Relaxed structures: Cs4BeAs2

In Cs4BeAs2, every Be atom was replaced by Mg or Cu. Each began in the structure of Cs4BeAs2, and the atoms and the lattice relaxed within its symmetry.

Cs4BeAs2 (R-3m), relaxed in mBEEF (VASP):
{"group": "R-3m", "cell": {"a": 6.284, "c": 27.469}, "sites": [["As", "6c", 0, 0, 0.0755], ["Be", "3a", 0, 0, 0], ["Cs", "6c", 0, 0, 0.2084], ["Cs", "6c", 0, 0, 0.3701]]}

Cs4BeAs2 (R-3m), relaxed in LAK (VASP):
{"group": "R-3m", "cell": {"a": 6.255, "c": 27.525}, "sites": [["As", "6c", 0, 0, 0.0758], ["Be", "3a", 0, 0, 0], ["Cs", "6c", 0, 0, 0.2083], ["Cs", "6c", 0, 0, 0.3678]]}

Cs4MgAs2 (R-3m), relaxed in PBEsol (GPAW):
{"group": "R-3m", "cell": {"a": 6.279, "c": 28.81}, "sites": [["As", "6c", 0, 0, 0.0856], ["Cs", "6c", 0, 0, 0.2092], ["Cs", "6c", 0, 0, 0.3881], ["Mg", "3a", 0, 0, 0]]}

Cs4MgAs2 (R-3m), relaxed in r2SCAN (VASP):
{"group": "R-3m", "cell": {"a": 6.408, "c": 29.047}, "sites": [["As", "6c", 0, 0, 0.0845], ["Cs", "6c", 0, 0, 0.2095], ["Cs", "6c", 0, 0, 0.3884], ["Mg", "3a", 0, 0, 0]]}

Cs4MgAs2 (R-3m), relaxed in mBEEF (VASP):
{"group": "R-3m", "cell": {"a": 6.455, "c": 29.214}, "sites": [["As", "6c", 0, 0, 0.0839], ["Cs", "6c", 0, 0, 0.2091], ["Cs", "6c", 0, 0, 0.3877], ["Mg", "3a", 0, 0, 0]]}

Cs4MgAs2 (R-3m), relaxed in LAK (VASP):
{"group": "R-3m", "cell": {"a": 6.448, "c": 29.188}, "sites": [["As", "6c", 0, 0, 0.0846], ["Cs", "6c", 0, 0, 0.2097], ["Cs", "6c", 0, 0, 0.3901], ["Mg", "3a", 0, 0, 0]]}
